Relaxed structures: Pm-3m PbTiO3(100) on P4mm BaTiO3(100)

1 cell of PbTiO3(100) on 1 of BaTiO3(100), with [001] along [010]; the film is strained by +2.8% and +1.2% in the plane and −1.2% along its normal. The learned potential PET-MAD placed the film on the substrate, for up to three pairs of terminations. DFT then relaxed up to 6 Å on each side of the interface, with the rest of the substrate held and the rest of the film rigid, and the same atoms of each slab alone.

The strained slab of Pm-3m PbTiO3(100) alone (15 O, 5 Pb and 5 Ti atoms), relaxed in r2SCAN+rVV10:
25
Lattice="3.9762 0 0 0 4.0379 0 0 0 30.72" pbc="T T F"
O 0.069 1.907 6.647
O 2.043 3.912 6.672
Ti 1.918 2.109 6.782
Pb 3.889 0.148 8.431
O 2.045 1.906 8.583
O 0.045 1.927 10.554
Ti 1.913 2.11 10.583
O 2.021 3.939 10.565
O 1.997 1.99 12.483
Pb 0.009 4.009 12.483
O 0.009 1.99 14.423
Ti 1.997 1.99 14.423
O 1.997 4.009 14.423
O 1.997 1.99 16.363
Pb 0.009 4.009 16.363
O 0.009 1.99 18.304
Ti 1.997 1.99 18.304
O 1.997 4.009 18.304
Pb 0.132 0.203 20.195
O 1.949 1.891 20.239
O 3.961 1.861 22.212
Ti 2.057 2.148 22.236
O 1.912 3.946 22.201
Pb 0.167 0.422 24.041
O 1.965 1.836 24.08

The interface (5 Ba, 30 O, 5 Pb and 10 Ti atoms), relaxed in r2SCAN+rVV10:
50
Lattice="3.9762 0 0 0 4.0379 0 0 0 50.4" pbc="T T F"
O 1.981 1.968 6.544
Ba 0.01 0.02 6.589
Ti 2.004 2.074 8.437
O 1.986 3.969 8.447
O 3.968 1.98 8.455
Ba 0.004 0.014 10.494
O 1.986 1.972 10.484
O 0 1.974 12.455
Ti 1.988 2.087 12.455
O 1.988 3.953 12.455
Ba 0 0.013 14.443
O 1.988 1.974 14.443
O 0 1.974 16.431
Ti 1.988 2.087 16.431
O 1.988 3.953 16.431
Ba 0 0.013 18.419
O 1.988 1.974 18.419
O 0.036 1.974 20.417
Ti 1.935 2.099 20.403
O 2.001 3.944 20.397
Ba 3.968 0.03 22.414
O 1.999 1.956 22.39
O 1.988 3.905 24.244
Ti 1.985 2.17 24.347
O 0.003 1.899 24.522
O 1.996 1.82 26.317
Ti 3.958 1.521 26.5
O 0.013 3.824 26.627
O 0.073 1.825 28.398
Pb 1.868 3.525 28.368
O 2.037 1.784 30.339
Ti 3.916 1.605 30.356
O 0.05 3.804 30.365
O 0.017 1.721 32.28
Pb 2.005 3.74 32.28
Ti 0.017 1.721 34.22
O 2.005 1.721 34.22
O 0.017 3.74 34.22
O 0.017 1.721 36.161
Pb 2.005 3.74 36.161
Ti 0.017 1.721 38.101
O 2.005 1.721 38.101
O 0.017 3.74 38.101
O 3.945 1.622 40.036
Pb 2.128 3.971 39.992
O 1.98 1.592 42.01
Ti 0.076 1.878 42.033
O 3.907 3.677 41.998
Pb 2.162 0.152 43.839
O 3.96 1.567 43.877

The interface (5 Ba, 30 O, 5 Pb and 10 Ti atoms), relaxed in r2SCAN+rVV10:
50
Lattice="3.9762 0 0 0 4.0379 0 0 0 50.4" pbc="T T F"
Ba 0.01 0.02 6.62
O 1.981 1.968 6.575
O 3.968 1.98 8.486
Ti 2.004 2.074 8.468
O 1.986 3.969 8.478
Ba 0.004 0.014 10.525
O 1.986 1.972 10.515
O 0 1.974 12.485
Ti 1.988 2.087 12.485
O 1.988 3.953 12.485
Ba 0 0.013 14.474
O 1.988 1.974 14.474
O 0 1.974 16.462
Ti 1.988 2.087 16.462
O 1.988 3.953 16.462
Ba 0 0.013 18.45
O 1.988 1.974 18.45
O 3.942 1.974 20.439
Ti 2.042 2.095 20.438
O 1.978 3.947 20.437
Ba 0.02 0.018 22.425
O 1.973 1.97 22.422
O 3.943 1.933 24.419
Ti 2.048 2.119 24.407
O 1.97 3.936 24.4
O 1.943 1.867 26.35
Pb 0.083 0.257 26.354
O 3.945 1.893 28.292
Ti 2.051 2.134 28.293
O 1.955 3.936 28.302
Pb 0.075 0.182 30.242
O 1.948 1.902 30.228
Ti 1.982 1.994 32.171
O 3.97 1.994 32.171
O 1.982 4.013 32.171
O 1.982 1.994 34.111
Pb 3.97 4.013 34.111
Ti 1.982 1.994 36.051
O 3.97 1.994 36.051
O 1.982 4.013 36.051
O 1.982 1.994 37.992
Pb 3.97 4.013 37.992
O 2.032 0.024 39.903
Ti 1.882 1.902 39.888
O 0.044 2.016 39.909
O 2.05 1.978 41.888
Pb 3.799 0.058 42.042
Ti 1.874 2.111 43.688
O 0.055 1.953 43.841
O 2.029 3.949 43.799

The strained slab of Pm-3m PbTiO3(100) alone (15 O, 5 Pb and 5 Ti atoms), relaxed in r2SCAN+rVV10:
25
Lattice="3.9762 0 0 0 4.0379 0 0 0 30.72" pbc="T T F"
O 1.942 2.127 6.637
Pb 0.148 3.556 6.678
O 1.897 0.024 8.513
Ti 2.031 1.831 8.482
O 3.94 2.113 8.512
O 1.937 2.078 10.482
Pb 0.089 3.769 10.527
Ti 1.976 1.979 12.415
O 3.964 1.979 12.415
O 1.976 3.998 12.415
O 1.976 1.979 14.355
Pb 3.964 3.998 14.355
Ti 1.976 1.979 16.296
O 3.964 1.979 16.296
O 1.976 3.998 16.296
O 1.976 1.979 18.236
Pb 3.964 3.998 18.236
O 2.027 0.009 20.148
Ti 1.876 1.888 20.132
O 0.039 2.001 20.153
O 2.045 1.963 22.132
Pb 3.793 0.044 22.286
Ti 1.869 2.096 23.932
O 2.024 3.934 24.043
O 0.05 1.938 24.085
